Relaxed structures: I4/mmm In(110) on Pnma Ni3B(001)

6 cells of In(110) on 2 of Ni3B(001), with [1-11] along [010]; the film is strained by +3.2% and −1.6% in the plane and −1.2% along its normal. The learned potential PET-MAD placed the film on the substrate, for up to three pairs of terminations. DFT then relaxed up to 6 Å on each side of the interface, with the rest of the substrate held and the rest of the film rigid, and the same atoms of each slab alone.

The interface (B24In30Ni72), relaxed in r2SCAN+rVV10:
126
Lattice="0 6.5398 0 -10.2784 0 0 0 0 36" pbc="T T F"
Ni -9.312 0.426 6.569
Ni -4.173 0.426 6.569
Ni -9.312 2.844 6.569
Ni -4.173 2.844 6.569
Ni -7.897 4.905 6.738
Ni -2.758 4.905 6.738
B -5.695 1.635 6.948
B -0.556 1.635 6.948
B -9.733 4.904 7.258
B -4.594 4.904 7.258
Ni -7.52 1.635 7.677
Ni -2.381 1.635 7.677
Ni -6.077 3.648 7.723
Ni -0.938 3.648 7.723
Ni -6.075 6.161 7.724
Ni -0.936 6.161 7.724
Ni -8.658 3.666 8.642
Ni -3.518 3.666 8.642
Ni -8.658 6.143 8.641
Ni -3.519 6.143 8.641
Ni -10.137 1.635 8.791
Ni -4.998 1.635 8.791
B -7.116 4.904 8.964
B -1.977 4.904 8.964
B -8.299 1.635 9.568
B -3.159 1.635 9.568
Ni -5.307 4.905 9.838
Ni -0.168 4.905 9.838
Ni -6.781 0.395 9.945
Ni -1.642 0.395 9.945
Ni -6.781 2.876 9.946
Ni -1.641 2.876 9.946
Ni -9.346 0.396 10.788
Ni -4.207 0.396 10.788
Ni -9.346 2.874 10.788
Ni -4.207 2.874 10.788
Ni -7.854 4.905 10.855
Ni -2.715 4.905 10.855
B -5.742 1.635 11.164
B -0.603 1.635 11.164
B -9.674 4.905 11.702
B -4.535 4.905 11.702
Ni -7.57 1.635 12.001
Ni -2.431 1.635 12.001
Ni -6.066 3.674 12.105
Ni -0.927 3.674 12.105
Ni -6.066 6.136 12.105
Ni -0.927 6.136 12.105
Ni -8.635 3.674 12.931
Ni -3.496 3.674 12.931
Ni -8.635 6.136 12.931
Ni -3.496 6.136 12.931
Ni -10.14 1.635 13.035
Ni -5.001 1.635 13.035
B -7.104 4.905 13.334
B -1.965 4.905 13.334
B -8.313 1.646 13.885
B -3.175 1.642 13.88
Ni -6.773 0.412 14.247
Ni -5.285 4.915 14.193
Ni -0.148 4.913 14.187
Ni -1.637 0.409 14.256
Ni -6.768 2.88 14.254
Ni -1.634 2.877 14.254
Ni -9.388 0.403 15.085
Ni -4.236 0.406 15.095
Ni -9.39 2.886 15.085
Ni -4.24 2.883 15.087
Ni -7.87 4.914 15.191
Ni -2.733 4.916 15.189
B -5.734 1.646 15.54
B -0.602 1.645 15.535
B -9.708 4.927 16.085
B -4.563 4.933 16.097
Ni -7.593 1.654 16.208
Ni -2.45 1.654 16.23
Ni -6.091 3.653 16.449
Ni -0.965 3.659 16.445
Ni -6.11 6.192 16.43
Ni -0.97 6.189 16.45
Ni -8.578 3.659 17.244
Ni -3.436 3.664 17.245
Ni -8.57 6.191 17.242
Ni -3.42 6.19 17.267
Ni -10.107 1.655 17.447
Ni -4.962 1.641 17.464
B -7.129 4.928 17.729
B -1.986 4.918 17.774
B -8.163 1.677 18.041
B -3.023 1.642 18.07
Ni -0.124 4.928 18.302
Ni -5.272 4.97 18.301
Ni -6.776 0.398 18.727
Ni -6.792 2.978 18.74
Ni -1.646 2.956 18.736
Ni -1.626 0.366 18.752
In -9.322 0.152 19.731
In -4.213 3.209 19.704
In -4.13 0.074 19.837
In -9.364 3.184 19.762
In -6.891 4.924 20.54
In -1.662 4.895 20.674
In -1.416 1.594 21.142
In -6.597 1.665 21.082
In -3.901 2.336 22.48
In -9.509 5.399 22.508
In -9.022 2.212 22.741
In -5.229 5.638 22.796
In -7.205 0.652 24.955
In -3.779 0.652 24.955
In -0.353 0.652 24.955
In -7.205 3.922 24.955
In -3.779 3.922 24.955
In -0.353 3.922 24.955
In -8.917 2.281 27.261
In -5.491 2.281 27.261
In -2.065 2.281 27.261
In -8.917 5.551 27.261
In -5.491 5.551 27.261
In -2.065 5.551 27.261
In -7.204 0.65 29.569
In -3.778 0.65 29.569
In -0.352 0.65 29.569
In -7.204 3.92 29.569
In -3.778 3.92 29.569
In -0.352 3.92 29.569

The strained slab of I4/mmm In(110) alone (In30), relaxed in r2SCAN+rVV10:
30
Lattice="0 6.5398 0 -10.2784 0 0 0 0 22.4" pbc="T T F"
In -10.119 1.153 6.583
In -6.701 1.151 6.589
In -3.276 1.155 6.577
In -10.127 4.426 6.587
In -6.694 4.424 6.581
In -3.278 4.427 6.588
In -8.418 2.802 8.902
In -4.994 2.796 8.907
In -1.57 2.796 8.903
In -8.423 6.066 8.909
In -4.996 6.068 8.909
In -1.572 6.071 8.905
In -10.141 1.215 11.209
In -6.715 1.215 11.209
In -3.289 1.215 11.209
In -10.141 4.485 11.209
In -6.715 4.485 11.209
In -3.289 4.485 11.209
In -8.427 2.845 13.515
In -5.001 2.845 13.515
In -1.575 2.845 13.515
In -8.427 6.114 13.515
In -5.001 6.114 13.515
In -1.575 6.114 13.515
In -10.14 1.214 15.823
In -6.714 1.214 15.823
In -3.288 1.214 15.823
In -10.14 4.484 15.823
In -6.714 4.484 15.823
In -3.288 4.484 15.823

The interface (B24In30Ni72), relaxed in r2SCAN+rVV10:
126
Lattice="0 6.5398 0 -10.2784 0 0 0 0 35.84" pbc="T T F"
B -8.175 1.635 6.505
B -3.036 1.635 6.505
Ni -5.48 4.906 6.643
Ni -0.341 4.906 6.643
Ni -6.758 0.394 6.654
Ni -1.618 0.394 6.654
Ni -6.757 2.876 6.655
Ni -1.618 2.876 6.655
Ni -9.362 0.376 7.285
Ni -4.223 0.376 7.285
Ni -9.362 2.895 7.283
Ni -4.223 2.895 7.283
Ni -7.79 4.905 7.557
Ni -2.651 4.905 7.557
B -5.705 1.635 7.832
B -0.566 1.635 7.832
B -9.624 4.905 8.276
B -4.485 4.905 8.276
Ni -7.573 1.636 8.64
Ni -2.434 1.636 8.64
Ni -6.019 3.664 8.775
Ni -0.88 3.664 8.775
Ni -6.021 6.145 8.775
Ni -0.881 6.145 8.775
Ni -8.649 3.667 9.552
Ni -3.51 3.667 9.552
Ni -8.648 6.143 9.551
Ni -3.509 6.143 9.551
Ni -10.149 1.635 9.701
Ni -5.01 1.635 9.701
B -7.112 4.904 9.97
B -1.973 4.904 9.97
B -8.32 1.635 10.491
B -3.181 1.635 10.491
Ni -5.286 4.906 10.82
Ni -0.147 4.906 10.82
Ni -6.795 0.401 10.907
Ni -1.656 0.401 10.907
Ni -6.795 2.87 10.909
Ni -1.656 2.87 10.909
Ni -9.352 0.404 11.73
Ni -4.213 0.404 11.73
Ni -9.352 2.866 11.73
Ni -4.213 2.866 11.73
Ni -7.847 4.905 11.834
Ni -2.708 4.905 11.834
B -5.744 1.635 12.133
B -0.605 1.635 12.133
B -9.674 4.905 12.665
B -4.535 4.905 12.665
Ni -7.57 1.635 12.964
Ni -2.431 1.635 12.964
Ni -6.066 3.674 13.068
Ni -0.927 3.674 13.068
Ni -6.066 6.136 13.068
Ni -0.927 6.136 13.068
Ni -8.635 3.672 13.888
Ni -3.47 3.674 13.888
Ni -8.637 6.137 13.887
Ni -3.468 6.134 13.888
Ni -10.15 1.635 13.991
Ni -4.988 1.633 13.998
B -7.103 4.905 14.289
B -1.95 4.903 14.326
B -8.327 1.635 14.816
B -3.146 1.629 14.824
Ni -5.264 4.903 15.091
Ni -0.122 4.901 15.115
Ni -6.8 0.404 15.231
Ni -6.796 2.862 15.231
Ni -1.626 0.391 15.277
Ni -1.63 2.871 15.276
Ni -9.378 0.406 16.047
Ni -4.203 0.387 16.037
Ni -9.374 2.861 16.049
Ni -4.203 2.874 16.032
Ni -7.855 4.9 16.16
Ni -2.655 4.904 16.232
B -5.745 1.63 16.425
B -0.642 1.633 16.546
B -4.511 4.9 16.934
B -9.703 4.915 16.964
Ni -7.543 1.641 17.322
Ni -2.485 1.625 17.267
Ni -6.015 3.664 17.395
Ni -6.025 6.136 17.388
Ni -0.886 3.64 17.557
Ni -0.882 6.17 17.573
Ni -9.91 1.637 18.216
Ni -4.983 1.628 18.249
Ni -3.554 3.633 18.242
Ni -8.656 3.668 18.197
B -7.216 4.894 18.208
Ni -8.621 6.16 18.185
B -2.118 4.9 18.278
Ni -3.571 6.149 18.263
In -6.66 3.033 19.835
In -6.533 0.109 19.869
In -2.92 1.587 19.877
In -0.087 3.344 20.111
In -0.018 6.483 20.115
In -3.587 4.827 20.511
In -8.318 4.838 22.009
In -8.484 1.6 22.119
In -1.756 2.627 22.449
In -5.092 2.837 22.41
In -1.622 5.922 22.5
In -5.247 6.212 22.534
In -10.23 1.22 24.701
In -6.804 1.22 24.701
In -3.378 1.22 24.701
In -10.23 4.49 24.701
In -6.804 4.49 24.701
In -3.378 4.49 24.701
In -8.516 2.85 27.007
In -5.09 2.85 27.007
In -1.664 2.85 27.007
In -8.516 6.12 27.007
In -5.09 6.12 27.007
In -1.664 6.12 27.007
In -10.229 1.219 29.314
In -6.803 1.219 29.314
In -3.376 1.219 29.314
In -10.229 4.489 29.314
In -6.803 4.489 29.314
In -3.376 4.489 29.314

The interface (B24In30Ni72), relaxed in r2SCAN+rVV10:
126
Lattice="0 6.5398 0 -10.2784 0 0 0 0 36" pbc="T T F"
Ni -6.864 0.432 6.59
Ni -1.725 0.432 6.59
Ni -6.865 2.839 6.591
Ni -1.726 2.839 6.591
Ni -5.522 4.906 6.57
Ni -0.383 4.906 6.57
Ni -9.307 0.394 7.261
Ni -4.168 0.394 7.261
Ni -9.308 2.878 7.259
Ni -4.169 2.878 7.259
Ni -7.835 4.906 7.414
Ni -2.696 4.906 7.414
B -5.718 1.635 7.669
B -0.579 1.635 7.669
B -9.639 4.904 8.192
B -4.499 4.904 8.192
Ni -7.561 1.636 8.585
Ni -2.421 1.636 8.585
Ni -6.043 3.666 8.654
Ni -0.904 3.666 8.654
Ni -6.044 6.144 8.654
Ni -0.904 6.144 8.654
Ni -8.634 3.672 9.454
Ni -3.495 3.672 9.454
Ni -8.634 6.138 9.453
Ni -3.495 6.138 9.453
Ni -10.128 1.635 9.563
Ni -4.989 1.635 9.563
B -7.097 4.904 9.877
B -1.957 4.904 9.877
B -8.313 1.635 10.417
B -3.174 1.635 10.417
Ni -5.274 4.906 10.698
Ni -0.135 4.906 10.698
Ni -6.779 0.401 10.8
Ni -1.64 0.401 10.8
Ni -6.779 2.869 10.802
Ni -1.639 2.869 10.802
Ni -9.352 0.404 11.624
Ni -4.213 0.404 11.624
Ni -9.352 2.866 11.624
Ni -4.213 2.866 11.624
Ni -7.847 4.905 11.729
Ni -2.708 4.905 11.729
B -5.744 1.635 12.028
B -0.605 1.635 12.028
B -9.674 4.905 12.56
B -4.535 4.905 12.56
Ni -7.57 1.635 12.859
Ni -2.431 1.635 12.859
Ni -6.066 3.674 12.963
Ni -0.927 3.674 12.963
Ni -6.066 6.136 12.963
Ni -0.927 6.136 12.963
Ni -8.619 3.674 13.786
Ni -3.521 3.675 13.786
Ni -8.618 6.134 13.775
Ni -3.52 6.135 13.797
Ni -10.135 1.642 13.906
Ni -5.01 1.628 13.905
B -7.097 4.907 14.216
B -1.98 4.901 14.198
B -8.296 1.647 14.718
B -3.187 1.616 14.734
Ni -0.131 4.898 15.002
Ni -1.653 0.375 15.084
Ni -6.771 2.874 15.144
Ni -1.671 2.885 15.091
Ni -5.282 4.904 15.053
Ni -6.791 0.397 15.157
Ni -9.339 0.378 15.918
Ni -4.253 0.388 15.991
Ni -9.342 2.892 15.956
Ni -4.225 2.87 15.953
Ni -7.854 4.884 16.12
Ni -2.739 4.915 16.106
B -0.568 1.63 16.181
B -5.75 1.642 16.379
B -9.688 4.873 16.862
B -4.538 4.952 16.931
Ni -2.402 1.606 17.029
Ni -7.597 1.672 17.163
Ni -0.937 3.658 17.289
Ni -0.913 6.125 17.283
Ni -6.007 3.676 17.353
Ni -6.085 6.135 17.368
Ni -10.238 1.603 18.088
B -7.33 4.841 18.116
B -2.105 4.924 18.136
Ni -3.472 3.584 18.188
Ni -8.697 6.203 18.158
Ni -5.132 1.626 18.3
Ni -8.832 3.619 18.337
Ni -3.518 6.209 18.298
B -3.267 1.655 18.681
B -8.529 1.629 18.878
In -1.056 3.031 19.847
In -6.729 3.135 19.85
In -6.787 0.075 19.858
In -0.443 6.264 19.854
In -3.901 4.597 20.504
In -3.95 1.086 20.838
In -8.976 4.458 21.806
In -8.94 1.331 22.006
In -1.833 6.168 22.495
In -5.708 2.923 22.607
In -2.143 2.94 22.59
In -5.942 6.109 22.618
In -7.398 1.247 24.794
In -3.972 1.247 24.794
In -0.546 1.247 24.794
In -7.398 4.517 24.794
In -3.972 4.517 24.794
In -0.546 4.517 24.794
In -9.11 2.877 27.101
In -5.684 2.877 27.101
In -2.258 2.877 27.101
In -9.11 6.147 27.101
In -5.684 6.147 27.101
In -2.258 6.147 27.101
In -7.397 1.246 29.408
In -3.971 1.246 29.408
In -0.545 1.246 29.408
In -7.397 4.516 29.408
In -3.971 4.516 29.408
In -0.545 4.516 29.408
